Relaxed point defects in TiO2 (I41/amd)

Each is one defect in a periodic cell, named by the atoms that it adds and removes. Nearby atoms may have rearranged, and its site needn't be the most stable one. Unless it was free, the lattice is the bulk crystal's, which may come from another functional.

One interstitial F atom (FO48Ti24, charge +2, atomic moments summing to 0.9 μB), loosely relaxed in r2SCAN:
73
Lattice="0 0 9.5834 -7.5558 7.5558 0 -9.4447 -1.8889 4.7917" pbc="T T T"
Ti -3.739 2.829 1.232
Ti -7.502 6.559 1.224
O -5.623 2.803 1.6
O -9.391 6.583 1.637
O -7.522 2.8 3.196
O -3.755 2.76 3.204
O -7.508 6.544 3.214
O -11.293 6.559 3.202
Ti -5.648 -0.991 3.607
Ti -9.413 2.803 3.614
Ti -5.658 2.842 3.595
Ti -9.353 6.54 3.622
O -9.42 0.91 4.024
O -5.64 0.912 4.022
O -1.843 0.889 4.033
O -13.2 4.688 4.019
O -9.38 4.684 4.029
O -5.584 4.703 4.002
O -9.393 -0.988 5.601
O -5.615 -0.983 5.567
O -13.214 2.806 5.629
O -9.389 2.788 5.603
O -5.652 2.815 5.555
O -9.446 6.572 5.616
Ti -5.659 0.916 5.92
Ti -9.427 0.907 5.978
Ti -1.833 0.892 6.005
Ti -13.176 4.708 6.023
Ti -9.392 4.679 6.02
Ti -5.621 4.686 6.009
O -11.294 0.877 6.438
O -15.059 4.697 6.434
O -11.289 4.65 6.415
O -7.504 4.731 6.421
O -7.508 0.884 6.463
O -3.784 0.926 6.472
O -9.457 0.918 8.019
O -1.826 0.892 8.004
O -5.601 1.652 8.015
O -9.401 4.644 7.996
O -5.619 4.576 8.013
O -13.161 4.814 8.015
O -5.559 0.251 8.082
Ti -11.364 0.844 8.424
Ti -7.696 0.908 8.413
Ti -3.606 1.042 8.443
Ti -11.278 4.543 8.384
Ti -15.049 4.695 8.408
Ti -7.512 4.703 8.405
O -7.655 -0.987 8.826
O -11.335 2.771 8.796
O -7.629 2.799 8.812
F -11.042 6.548 8.772
O -7.5 6.572 8.808
O -3.493 2.848 8.855
O -3.787 0.866 10.34
O -11.303 4.706 10.346
O -11.344 0.901 10.405
O -7.472 0.906 10.372
O -15.046 4.685 10.4
O -7.503 4.681 10.392
Ti -7.522 -0.987 10.793
Ti -11.294 2.799 10.832
Ti -7.519 2.793 10.805
Ti -11.287 6.554 10.903
O -9.412 -0.97 11.212
O -5.626 -0.99 11.197
O -13.183 2.811 11.228
O -9.409 2.775 11.198
O -7.517 -0.975 12.788
O -11.283 2.871 12.777
Ti -9.363 -0.989 13.217
Ti -13.186 2.84 13.205

One interstitial Co atom (CoO48Ti24, charge +3, atomic moments summing to 1.9 μB), loosely relaxed in r2SCAN:
73
Lattice="0 0 9.5834 -7.5558 7.5558 0 -9.4447 -1.8889 4.7917" pbc="T T T"
Ti -3.731 2.866 1.192
Ti -7.436 6.707 1.191
O -9.447 6.425 1.491
O -5.636 2.847 1.588
O -7.568 2.754 3.145
O -11.322 6.669 3.144
O -7.57 6.664 3.139
O -3.779 2.83 3.182
Ti -5.686 -0.94 3.601
Ti -9.431 2.751 3.594
Ti -5.653 2.819 3.599
Ti -9.465 6.679 3.594
O -9.45 0.916 3.968
O -5.658 0.939 3.999
O -1.878 0.96 3.967
O -13.155 4.723 3.989
O -9.434 4.717 3.972
O -5.714 4.713 3.987
O -9.439 2.82 5.53
O -9.474 6.614 5.531
O -5.639 -0.954 5.576
O -9.503 -0.932 5.585
O -13.189 2.847 5.564
O -5.718 2.835 5.575
Ti -9.441 4.715 5.834
Ti -9.427 0.944 5.994
Ti -5.667 0.941 5.983
Ti -1.908 0.932 5.991
Ti -13.184 4.733 5.965
Ti -5.702 4.702 5.963
O -7.558 0.917 6.381
O -11.322 0.985 6.395
O -3.779 0.987 6.381
O -15.075 4.71 6.359
O -11.255 4.72 6.445
O -7.637 4.723 6.447
O -5.667 0.931 7.961
O -1.899 0.875 7.959
O -9.437 0.98 7.961
O -13.249 4.71 7.957
O -5.639 4.721 7.955
Ti -7.549 0.924 8.361
Ti -11.328 0.972 8.357
Ti -3.786 0.956 8.36
Ti -15.138 4.715 8.391
Ti -11.414 4.738 8.353
O -9.444 4.717 8.397
Ti -7.474 4.696 8.357
O -7.547 -0.955 8.788
O -11.397 2.838 8.805
O -7.471 2.822 8.805
O -3.773 2.834 8.787
O -11.412 6.613 8.805
O -7.485 6.597 8.809
Co -9.448 4.719 10.329
O -11.29 0.923 10.375
O -7.612 0.912 10.377
O -3.735 0.97 10.378
O -15.17 4.699 10.356
O -11.317 4.722 10.424
O -7.578 4.713 10.425
Ti -7.604 -0.987 10.772
Ti -11.455 2.728 10.77
Ti -7.432 2.711 10.777
Ti -11.462 6.725 10.775
O -13.261 2.846 11.149
O -9.444 3.014 11.077
O -9.461 -0.973 11.186
O -5.703 -0.956 11.169
O -11.32 2.764 12.72
O -7.555 -0.965 12.765
Ti -9.454 -0.985 13.148
Ti -13.197 2.832 13.185

One interstitial Co atom (CoO48Ti24, charge +1, atomic moments summing to 2 μB), relaxed in r2SCAN:
73
Lattice="0 0 9.5834 -7.5558 7.5558 0 -9.4447 -1.8889 4.7917" pbc="T T T"
Ti -3.76 2.844 1.192
Ti -7.501 6.658 1.195
O -5.646 2.798 1.604
O -9.45 6.523 1.552
O -7.56 2.797 3.166
O -3.776 2.823 3.185
O -11.331 6.618 3.166
O -7.565 6.616 3.167
Ti -5.68 -0.944 3.598
Ti -9.437 2.805 3.604
Ti -5.661 2.822 3.593
Ti -9.456 6.627 3.606
O -9.443 0.936 3.988
O -5.658 0.938 3.999
O -1.882 0.94 3.987
O -13.195 4.719 3.99
O -9.435 4.716 4.014
O -5.678 4.714 3.989
O -9.476 -0.939 5.578
O -5.657 -0.947 5.576
O -13.234 2.836 5.576
O -9.443 2.829 5.569
O -5.701 2.827 5.575
O -9.461 6.607 5.57
Ti -9.438 0.939 5.986
Ti -5.668 0.94 5.984
Ti -1.898 0.937 5.984
Ti -13.222 4.725 5.971
Ti -9.445 4.715 5.964
Ti -5.666 4.706 5.968
O -7.558 0.931 6.385
O -11.33 0.962 6.391
O -3.778 0.967 6.385
O -11.318 4.724 6.4
O -7.57 4.731 6.401
O -15.097 4.767 6.385
O -9.441 0.946 7.965
O -5.667 0.932 7.966
O -1.893 0.915 7.965
O -13.246 4.7 7.957
O -5.64 4.723 7.958
O -9.441 4.707 8.1
Ti -11.332 0.95 8.366
Ti -7.554 0.938 8.367
Ti -3.779 0.94 8.368
Ti -15.122 4.721 8.388
Ti -11.383 4.722 8.357
Ti -7.5 4.712 8.354
O -7.553 -0.952 8.79
O -11.352 2.822 8.787
O -7.514 2.822 8.783
O -3.767 2.831 8.791
O -11.362 6.614 8.784
O -7.53 6.61 8.789
Co -9.462 4.73 10.198
O -11.312 0.928 10.369
O -7.594 0.931 10.366
O -3.762 0.953 10.368
O -15.112 4.712 10.367
O -11.47 4.721 10.395
O -7.445 4.718 10.395
Ti -7.577 -0.965 10.773
Ti -11.389 2.777 10.772
Ti -7.491 2.77 10.774
Ti -11.407 6.667 10.78
O -9.442 2.931 11.135
O -9.451 -0.957 11.184
O -5.696 -0.895 11.189
O -13.238 2.787 11.175
O -11.322 2.808 12.747
O -7.559 -0.962 12.77
Ti -9.449 -0.963 13.158
Ti -13.209 2.824 13.179

One interstitial Co atom (CoO48Ti24, charge +2, atomic moments summing to 2.9 μB), loosely relaxed in r2SCAN:
73
Lattice="0 0 9.5834 -7.5558 7.5558 0 -9.4447 -1.8889 4.7917" pbc="T T T"
Ti -3.739 2.845 1.196
Ti -7.461 6.666 1.194
O -9.45 6.422 1.523
O -5.633 2.791 1.602
O -7.561 2.78 3.157
O -3.772 2.832 3.19
O -11.329 6.638 3.156
O -7.57 6.641 3.155
Ti -5.687 -0.939 3.602
Ti -9.431 2.792 3.596
Ti -5.653 2.818 3.6
Ti -9.463 6.643 3.597
O -9.443 0.933 3.979
O -5.657 0.939 4.004
O -1.883 0.943 3.978
O -13.177 4.718 3.986
O -9.433 4.717 4.016
O -5.696 4.716 3.986
O -9.501 -0.941 5.584
O -5.646 -0.95 5.577
O -13.227 2.836 5.572
O -9.441 2.827 5.554
O -5.711 2.83 5.575
O -9.471 6.61 5.553
Ti -9.442 4.716 5.92
Ti -9.431 0.938 5.989
Ti -5.667 0.94 5.989
Ti -1.904 0.938 5.987
Ti -13.203 4.727 5.96
Ti -5.686 4.706 5.958
O -7.558 0.924 6.386
O -11.324 0.976 6.396
O -3.78 0.979 6.387
O -11.299 4.717 6.417
O -7.593 4.731 6.419
O -15.086 4.766 6.377
O -5.667 0.931 7.97
O -1.896 0.9 7.962
O -9.438 0.953 7.963
O -13.254 4.699 7.952
O -5.634 4.72 7.951
O -9.443 4.716 8.207
Ti -7.555 0.936 8.369
Ti -3.781 0.944 8.369
Ti -11.326 0.957 8.369
Ti -15.135 4.724 8.393
Ti -11.421 4.727 8.354
Ti -7.467 4.709 8.359
O -7.55 -0.95 8.796
O -11.352 2.83 8.796
O -7.506 2.823 8.793
O -3.766 2.827 8.796
O -11.375 6.61 8.794
O -7.521 6.605 8.798
Co -9.452 4.723 10.17
O -11.296 0.933 10.375
O -7.617 0.933 10.375
O -3.733 0.948 10.378
O -15.13 4.711 10.365
O -11.473 4.719 10.39
O -7.427 4.716 10.391
Ti -7.597 -0.966 10.776
Ti -11.431 2.769 10.775
Ti -7.451 2.757 10.78
Ti -11.445 6.677 10.78
O -9.441 3.023 11.11
O -9.458 -0.963 11.187
O -5.706 -0.895 11.185
O -13.251 2.793 11.167
O -11.319 2.785 12.735
O -7.561 -0.968 12.774
Ti -9.456 -0.967 13.16
Ti -13.201 2.822 13.186

One interstitial Co atom (CoO48Ti24, charge +4, atomic moments summing to 2.9 μB), loosely relaxed in r2SCAN:
73
Lattice="0 0 9.5834 -7.5558 7.5558 0 -9.4447 -1.8889 4.7917" pbc="T T T"
Ti -3.804 2.867 1.206
Ti -7.36 6.705 1.24
O -9.466 6.679 1.415
O -5.692 2.987 1.602
O -11.335 6.648 3.145
O -7.61 6.608 3.126
O -7.555 2.825 3.19
O -3.799 2.788 3.167
Ti -5.77 -0.927 3.638
Ti -9.412 2.795 3.587
Ti -5.665 2.83 3.593
Ti -9.496 6.648 3.678
O -9.447 0.942 4.022
O -5.698 0.941 3.994
O -1.88 0.948 3.991
O -13.131 4.735 4.012
O -9.433 4.719 4.02
O -5.633 4.73 4.009
O -9.355 -0.937 5.599
O -5.726 -0.945 5.58
O -13.135 2.841 5.577
O -9.48 2.837 5.598
O -5.66 2.845 5.594
O -9.482 6.622 5.569
Ti -13.173 4.732 5.929
Ti -9.419 4.694 5.91
Ti -9.453 0.97 6.028
Ti -5.694 0.955 5.996
Ti -1.947 0.991 6.002
Ti -5.589 4.713 5.951
O -11.345 0.884 6.387
O -7.56 0.998 6.422
O -3.804 0.96 6.398
O -15.056 4.596 6.372
O -7.58 4.693 6.444
O -11.305 4.733 6.462
O -5.667 0.798 7.986
O -9.459 1.012 7.994
O -1.922 0.991 7.984
O -5.589 4.815 7.991
O -13.304 4.857 8.009
O -9.449 4.663 8.174
Ti -11.555 4.635 8.348
Ti -7.343 4.623 8.324
Ti -11.351 0.926 8.352
Ti -7.555 0.919 8.383
Ti -3.807 0.992 8.378
Ti -15.186 4.72 8.452
O -7.669 -0.944 8.803
O -11.448 2.833 8.782
O -7.421 2.825 8.801
O -3.809 2.841 8.776
O -11.105 6.576 8.845
O -7.772 6.583 8.825
Co -9.457 5.671 9.586
O -11.142 4.759 10.347
O -7.811 4.765 10.326
O -7.551 0.945 10.396
O -11.357 0.954 10.359
O -3.938 0.961 10.371
O -15.228 4.718 10.369
Ti -7.683 -0.941 10.779
Ti -11.299 2.8 10.776
Ti -7.553 2.794 10.794
Ti -11.573 6.719 10.848
O -5.771 -1.029 11.181
O -9.501 -0.912 11.214
O -9.437 2.795 11.189
O -13.194 2.93 11.171
O -11.303 2.808 12.749
O -7.61 -1.034 12.793
Ti -9.505 -0.903 13.188
Ti -13.121 2.838 13.185

One interstitial Ni atom (NiO48Ti24, charge +2, atomic moments summing to 1.9 μB), loosely relaxed in r2SCAN:
73
Lattice="0 0 9.5834 -7.5558 7.5558 0 -9.4447 -1.8889 4.7917" pbc="T T T"
Ti -3.764 2.872 1.172
Ti -7.482 6.685 1.172
O -5.664 2.886 1.572
O -9.449 6.672 1.581
O -7.558 2.786 3.157
O -3.783 2.821 3.154
O -11.329 6.63 3.154
O -7.558 6.619 3.156
Ti -5.663 -0.948 3.583
Ti -9.443 2.722 3.618
Ti -5.674 2.828 3.582
Ti -9.448 6.709 3.621
O -9.423 4.715 3.866
O -9.45 0.899 3.997
O -5.657 0.939 3.979
O -1.872 0.977 3.995
O -13.198 4.723 3.982
O -5.673 4.712 3.983
O -9.432 -0.94 5.576
O -5.689 -0.949 5.561
O -13.205 2.841 5.554
O -9.455 2.83 5.554
O -5.67 2.83 5.562
O -9.453 6.605 5.555
Ti -9.438 0.94 6.003
Ti -5.667 0.939 5.962
Ti -1.895 0.935 6
Ti -13.202 4.73 5.966
Ti -9.441 4.714 5.956
Ti -5.686 4.704 5.967
O -3.78 0.946 6.374
O -11.332 0.952 6.377
O -7.558 0.954 6.376
O -15.101 4.675 6.367
O -11.326 4.738 6.369
O -7.566 4.72 6.376
O -5.667 0.932 7.948
O -9.444 4.705 7.92
O -1.888 0.901 7.962
O -9.446 0.957 7.964
O -13.217 4.718 7.958
O -5.67 4.7 7.958
Ti -7.547 0.918 8.348
Ti -11.349 0.973 8.345
Ti -3.788 0.966 8.345
Ti -11.339 4.741 8.344
Ti -15.116 4.704 8.369
Ti -7.552 4.697 8.353
O -7.553 -0.957 8.762
O -11.37 2.84 8.78
O -7.513 2.822 8.785
O -3.763 2.836 8.762
O -11.364 6.613 8.78
O -7.507 6.592 8.788
O -15.154 4.708 10.345
O -11.367 0.93 10.365
O -7.541 0.909 10.354
O -3.811 0.973 10.354
O -11.165 4.724 10.375
O -7.745 4.711 10.389
Ti -11.413 2.748 10.747
Ti -7.482 2.726 10.746
Ti -11.412 6.712 10.74
Ti -7.571 -0.992 10.756
O -5.675 -0.994 11.153
O -9.45 -0.941 11.17
O -9.449 2.772 11.164
O -13.236 2.892 11.156
Ni -9.461 4.722 11.337
O -7.551 -0.959 12.738
O -11.331 2.807 12.734
Ti -9.433 -0.984 13.138
Ti -13.22 2.845 13.161

One interstitial Ni atom (NiO96Ti48, charge +4, atomic moments summing to 1.8 μB), relaxed in r2SCAN:
145
Lattice="0 -7.5558 9.5834 0 7.5558 9.5834 -11.3336 -7.5558 0" pbc="T T T"
O -3.72 -2.832 0.892
Ti -11.195 -8.366 1.196
Ti -7.614 -4.723 1.169
O -1.89 -1.109 1.449
O -5.704 -4.702 1.578
O -3.759 -4.788 3.139
O -3.759 -0.874 3.139
O -0.02 -0.877 3.139
O -7.56 -4.707 3.177
Ti -9.422 -8.495 3.602
Ti -9.449 -4.725 3.592
Ti -5.691 -4.725 3.603
Ti -1.893 -0.93 3.634
O -1.889 -2.832 3.948
O -9.433 -6.605 3.987
O -5.677 -6.615 3.989
O -5.616 -2.832 3.968
O -1.887 0.948 3.968
O -1.89 -4.724 5.543
O -1.893 -0.94 5.543
O -9.443 -8.5 5.557
O -9.493 -4.715 5.583
O -5.675 -4.72 5.558
O -5.675 -0.944 5.559
O -1.893 2.828 5.559
Ti -9.457 -10.388 5.949
Ti -5.653 -2.833 5.949
Ti -9.436 -6.607 5.975
Ti -5.678 -6.614 5.977
Ti -9.401 -2.832 5.958
Ti -1.888 -2.833 5.958
Ti -1.89 0.967 5.989
O -7.558 -6.61 6.376
O -3.777 -6.585 6.381
O -7.558 -2.833 6.357
O -3.771 -2.832 6.357
O -0.008 -2.831 6.357
O -3.776 0.923 6.38
O -0.005 0.923 6.38
O -0.101 4.722 6.496
O -9.463 -10.388 7.935
O -5.65 -2.832 7.935
O -1.889 -2.834 7.936
O -1.891 -6.668 7.96
O -9.445 -6.604 7.959
O -5.67 -6.616 7.96
O -9.394 -2.829 7.969
O -5.67 0.952 7.961
O -1.89 1.002 7.96
Ti -11.329 -6.625 8.34
Ti -3.787 -6.593 8.34
Ti -3.765 -2.83 8.339
Ti -0.014 -2.833 8.34
Ti -3.786 0.934 8.34
Ti -7.624 -10.387 8.377
Ti -7.559 -6.609 8.371
Ti -11.186 -2.834 8.36
Ti -7.489 -2.831 8.376
Ti -7.559 0.947 8.371
O -1.889 4.724 8.57
O -7.582 -8.5 8.776
O -3.854 -8.506 8.808
O -11.26 -4.712 8.807
O -7.531 -4.719 8.776
O -3.773 -4.722 8.766
O -0.005 -4.722 8.767
O -11.261 -0.951 8.808
O -7.528 -0.944 8.776
O -3.772 -0.942 8.766
O -0.006 -0.942 8.766
O -3.851 2.843 8.808
O -11.332 -10.387 10.339
O -3.783 -2.832 10.339
O -7.594 -10.387 10.352
O -7.556 -6.609 10.359
O -3.746 -6.578 10.368
O -0.038 -6.579 10.369
O -7.522 -2.832 10.351
O -7.557 0.946 10.36
O -3.747 0.915 10.368
O -0.036 0.915 10.367
Ni -1.889 4.724 10.415
O -0.058 4.724 10.474
Ti -7.615 -8.498 10.752
Ti -3.919 -8.365 10.78
Ti -11.194 -4.854 10.779
Ti -7.496 -4.722 10.752
Ti -3.771 -4.681 10.766
Ti -0.006 -4.683 10.765
Ti -3.772 -0.982 10.765
Ti -0.007 -0.982 10.765
Ti -7.496 -0.943 10.753
Ti -3.918 2.702 10.779
O -1.89 3.001 11.032
O -9.461 -12.281 11.178
O -9.461 -8.492 11.178
O -5.705 -8.516 11.163
O -9.408 -4.704 11.162
O -5.652 -4.725 11.18
O -1.89 -4.694 11.17
O -9.408 -0.958 11.161
O -1.89 -0.967 11.169
O -5.652 -0.938 11.179
O -0.02 2.768 12.721
O -7.561 -8.513 12.761
O -7.551 -4.707 12.761
O -3.774 -4.713 12.752
O -0.003 -4.712 12.752
O -7.551 -0.959 12.76
O -3.775 -0.953 12.751
O -0.004 -0.953 12.751
Ti -1.889 -4.765 13.133
Ti -1.891 -0.899 13.133
Ti -9.452 -8.493 13.175
Ti -5.696 -8.494 13.187
Ti -9.419 -4.725 13.185
Ti -5.661 -4.725 13.177
Ti -5.663 -0.938 13.176
Ti -1.888 2.822 13.217
O -9.455 -10.388 13.589
O -9.435 -6.615 13.571
O -5.676 -6.604 13.572
O -9.493 -2.832 13.551
O -5.653 -2.832 13.591
O -1.887 -2.832 13.557
O -1.889 0.943 13.552
O -9.442 -4.72 15.141
O -1.893 -0.937 15.142
O -9.493 -8.505 15.166
O -5.625 -4.715 15.168
O -5.624 -0.949 15.168
Ti -1.89 -2.833 15.402
Ti -5.71 -2.833 15.544
Ti -9.436 -6.614 15.56
Ti -5.678 -6.607 15.561
Ti -1.891 0.923 15.573
O -7.555 -2.831 15.942
O -7.558 -6.609 15.959
O -0.006 0.97 15.964
O -3.68 -2.831 16.081
O -9.445 -6.618 17.544
O -5.719 -2.834 17.554
Ti -11.329 -6.597 17.924
Ti -3.927 -2.828 17.945
O -7.583 -4.72 18.359

One interstitial Ni atom (NiO96Ti48, charge +1, atomic moments summing to 1 μB), relaxed in r2SCAN:
145
Lattice="0 -7.5558 9.5834 0 7.5558 9.5834 -11.3336 -7.5558 0" pbc="T T T"
O -3.827 -2.833 0.838
Ti -11.266 -8.437 1.199
Ti -7.578 -4.725 1.194
O -5.687 -4.746 1.61
O -1.889 -0.897 1.559
O -7.56 -4.722 3.192
O -3.773 -4.727 3.175
O -3.774 -0.944 3.175
O -0.004 -0.944 3.175
Ti -9.434 -8.5 3.606
Ti -9.448 -4.722 3.601
Ti -5.677 -4.722 3.608
Ti -5.677 -0.943 3.608
Ti -1.889 -0.936 3.614
O -9.444 -6.613 4.003
O -5.659 -6.61 4.003
O -5.661 -2.833 4
O -1.884 -2.834 4.019
O -1.885 0.943 3.997
O -9.448 -8.499 5.585
O -9.449 -4.721 5.586
O -5.674 -4.723 5.586
O -1.894 -4.728 5.581
O -5.674 -0.943 5.586
O -1.895 -0.939 5.581
O -1.894 2.836 5.577
Ti -9.446 -10.389 5.99
Ti -9.443 -6.609 5.99
Ti -5.672 -6.615 5.99
Ti -9.438 -2.834 5.988
Ti -5.669 -2.834 5.991
Ti -1.891 -2.834 5.996
Ti -1.891 0.953 5.99
O -7.558 -6.608 6.396
O -3.78 -6.609 6.395
O -11.332 -2.83 6.399
O -7.556 -2.831 6.399
O -3.78 -2.83 6.393
O -0.002 -2.83 6.393
O -3.78 0.948 6.395
O -0.003 0.947 6.395
O -9.446 -10.392 7.977
O -9.447 -6.611 7.977
O -5.667 -6.617 7.977
O -1.89 -6.623 7.977
O -9.446 -2.835 7.982
O -5.668 -2.836 7.977
O -1.89 -2.836 7.976
O -5.667 0.946 7.977
O -1.89 0.951 7.977
O -1.89 4.716 7.958
Ti -7.562 -10.389 8.388
Ti -7.558 -6.61 8.386
Ti -3.782 -6.603 8.372
Ti -11.326 -2.833 8.364
Ti -7.555 -2.832 8.389
Ti -3.781 -2.833 8.374
Ti -0.002 -2.833 8.374
Ti -7.559 0.945 8.386
Ti -3.782 0.938 8.372
Ti -0.001 0.938 8.371
O -7.559 -8.501 8.792
O -3.778 -8.505 8.805
O -11.328 -4.718 8.805
O -7.547 -4.722 8.792
O -3.77 -4.721 8.786
O -0.003 -4.722 8.785
O -11.33 -0.95 8.805
O -7.546 -0.945 8.792
O -3.77 -0.945 8.786
O -0.003 -0.946 8.786
O -3.78 2.838 8.805
O -11.309 -14.149 10.37
O -7.555 -10.389 10.377
O -11.311 -6.629 10.371
O -7.56 -6.611 10.373
O -3.81 -6.592 10.37
O -11.298 -2.833 10.421
O -7.564 -2.833 10.378
O -3.781 -2.833 10.368
O -0.004 -2.833 10.368
O -7.56 0.945 10.373
O -3.808 0.927 10.371
Ti -7.578 -8.499 10.778
Ti -3.846 -8.434 10.783
Ti -11.265 -4.788 10.782
Ti -7.531 -4.724 10.778
Ti -3.774 -4.706 10.782
Ti 0 -4.707 10.782
Ti -3.774 -0.96 10.782
Ti -0.001 -0.962 10.782
Ti -7.532 -0.944 10.778
Ti -3.846 2.769 10.783
Ni -1.897 4.73 10.777
O -1.889 2.799 11.142
O -9.449 -12.267 11.192
O -9.45 -8.505 11.192
O -5.688 -8.471 11.193
O -9.425 -4.744 11.192
O -5.661 -4.711 11.192
O -1.888 -4.724 11.183
O -9.424 -0.916 11.192
O -5.661 -0.949 11.192
O -1.888 -0.937 11.183
O -7.56 -8.506 12.775
O -7.55 -4.722 12.775
O -3.774 -4.723 12.769
O -0.001 -4.723 12.769
O -7.55 -0.951 12.776
O -3.774 -0.95 12.769
O -0.001 -0.95 12.769
O -0.004 2.827 12.759
Ti -9.448 -8.5 13.185
Ti -9.434 -4.722 13.19
Ti -5.662 -4.721 13.184
Ti -1.888 -4.721 13.173
Ti -5.662 -0.944 13.184
Ti -1.888 -0.945 13.174
Ti -1.889 2.825 13.197
O -9.445 -10.389 13.588
O -9.443 -6.61 13.586
O -5.661 -6.612 13.587
O -9.445 -2.834 13.583
O -5.658 -2.833 13.588
O -1.885 -2.834 13.577
O -1.886 0.946 13.581
O -9.449 -8.501 15.169
O -9.447 -4.722 15.168
O -5.672 -4.721 15.17
O -5.672 -0.945 15.169
O -1.893 -0.947 15.161
Ti -9.443 -6.615 15.573
Ti -5.672 -6.608 15.574
Ti -5.677 -2.834 15.572
Ti -1.89 -2.834 15.563
Ti -1.891 0.934 15.573
O -7.558 -6.608 15.98
O -7.56 -2.83 15.981
O -3.784 -2.829 15.983
O -0.003 0.947 15.978
O -9.448 -6.62 17.56
O -5.668 -2.837 17.565
Ti -3.789 -2.833 17.948
Ti -0.001 0.952 17.955
O -7.56 -4.722 18.375

One interstitial Ni atom (NiO96Ti48, charge +3, atomic moments summing to 1 μB), relaxed in r2SCAN:
145
Lattice="0 -7.5558 9.5834 0 7.5558 9.5834 -11.3336 -7.5558 0" pbc="T T T"
O -3.629 -2.833 0.929
Ti -11.215 -8.366 1.196
Ti -7.606 -4.721 1.183
O -1.891 -1.013 1.503
O -5.693 -4.691 1.588
O -3.764 -4.785 3.16
O -7.556 -4.721 3.182
O -3.765 -0.88 3.161
O -0.017 -0.881 3.16
Ti -9.433 -8.497 3.61
Ti -9.446 -4.722 3.601
Ti -5.682 -4.724 3.612
Ti -5.684 -0.942 3.613
Ti -1.893 -0.887 3.659
O -1.891 -2.833 3.937
O -9.443 -6.608 3.996
O -5.669 -6.614 3.997
O -5.626 -2.833 3.985
O -1.889 0.974 4.001
O -9.444 -8.499 5.571
O -9.452 -4.721 5.584
O -5.673 -4.723 5.572
O -1.891 -4.73 5.567
O -5.673 -0.943 5.572
O -1.892 -0.935 5.568
O -1.892 2.845 5.596
Ti -9.454 -10.389 5.971
Ti -9.433 -6.606 5.982
Ti -5.681 -6.618 5.984
Ti -9.4 -2.834 5.975
Ti -5.66 -2.834 5.972
Ti -1.89 -2.833 5.966
Ti -1.89 0.985 6.006
O -7.558 -6.611 6.391
O -3.779 -6.603 6.395
O -11.328 -2.833 6.412
O -7.547 -2.833 6.384
O -3.773 -2.832 6.367
O -0.008 -2.832 6.367
O -3.779 0.938 6.394
O -0.002 0.938 6.394
O -1.89 -2.834 7.936
O -9.458 -10.389 7.957
O -1.89 -6.666 7.978
O -9.445 -6.604 7.973
O -5.669 -6.617 7.974
O -9.426 -2.832 7.981
O -5.657 -2.833 7.957
O -5.669 0.951 7.973
O -1.89 1.001 7.978
O -1.89 4.722 7.999
Ti -11.302 -2.832 8.311
Ti -3.778 -2.831 8.347
Ti -0.004 -2.832 8.347
Ti -7.58 -10.388 8.385
Ti -11.327 -6.622 8.352
Ti -7.559 -6.609 8.386
Ti -3.789 -6.597 8.352
Ti -7.537 -2.831 8.386
Ti -7.559 0.946 8.385
Ti -3.789 0.935 8.352
O -7.575 -8.499 8.788
O -3.836 -8.523 8.825
O -11.278 -4.698 8.824
O -7.539 -4.721 8.788
O -3.768 -4.725 8.775
O -0.01 -4.725 8.776
O -11.279 -0.967 8.824
O -7.538 -0.943 8.788
O -3.767 -0.94 8.775
O -0.012 -0.94 8.775
O -3.836 2.858 8.824
O -3.782 -2.833 10.347
O -0.001 -2.832 10.347
O -7.587 -10.388 10.366
O -7.558 -6.61 10.374
O -3.762 -6.577 10.375
O -0.022 -6.577 10.375
O -7.53 -2.832 10.367
O -7.558 0.946 10.373
O -3.763 0.912 10.375
O -0.019 0.911 10.375
O -0.153 4.723 10.512
Ti -7.607 -8.502 10.766
Ti -3.902 -8.365 10.779
Ti -11.214 -4.856 10.778
Ti -7.507 -4.72 10.767
Ti -3.77 -4.682 10.782
Ti -0.01 -4.682 10.782
Ti -3.771 -0.984 10.782
Ti -0.01 -0.984 10.782
Ti -7.508 -0.946 10.767
Ti -3.901 2.7 10.779
Ni -1.891 4.723 10.959
O -1.891 2.904 11.086
O -9.459 -12.278 11.186
O -9.459 -8.498 11.186
O -5.694 -8.53 11.172
O -9.422 -4.691 11.17
O -5.656 -4.722 11.186
O -1.891 -4.694 11.188
O -9.423 -0.973 11.17
O -1.891 -0.969 11.187
O -5.656 -0.942 11.186
O -0.017 2.772 12.743
O -7.556 -8.502 12.766
O -7.558 -4.72 12.766
O -3.777 -4.703 12.765
O -0.003 -4.704 12.765
O -3.777 -0.963 12.764
O -0.003 -0.962 12.764
O -7.558 -0.946 12.766
Ti -9.447 -8.499 13.185
Ti -9.433 -4.723 13.193
Ti -5.668 -4.722 13.185
Ti -1.89 -4.699 13.173
Ti -1.891 -0.966 13.174
Ti -5.668 -0.943 13.185
Ti -1.89 2.778 13.242
O -9.436 -10.389 13.589
O -9.443 -6.614 13.578
O -5.67 -6.608 13.58
O -9.486 -2.833 13.567
O -5.676 -2.833 13.589
O -1.888 -2.833 13.607
O -1.889 0.917 13.584
O -9.452 -8.5 15.167
O -9.444 -4.722 15.154
O -5.665 -4.721 15.168
O -1.891 -0.954 15.179
O -5.665 -0.945 15.168
Ti -9.433 -6.617 15.565
Ti -5.681 -6.605 15.567
Ti -5.714 -2.834 15.56
Ti -1.89 -2.833 15.591
Ti -1.89 0.904 15.589
O -7.558 -6.61 15.974
O -7.569 -2.833 15.967
O -3.787 -2.832 15.995
O -0.002 0.953 15.977
O -9.446 -6.618 17.556
O -5.689 -2.834 17.564
Ti -11.327 -6.599 17.935
Ti -3.814 -2.831 17.894
O -7.575 -4.722 18.371
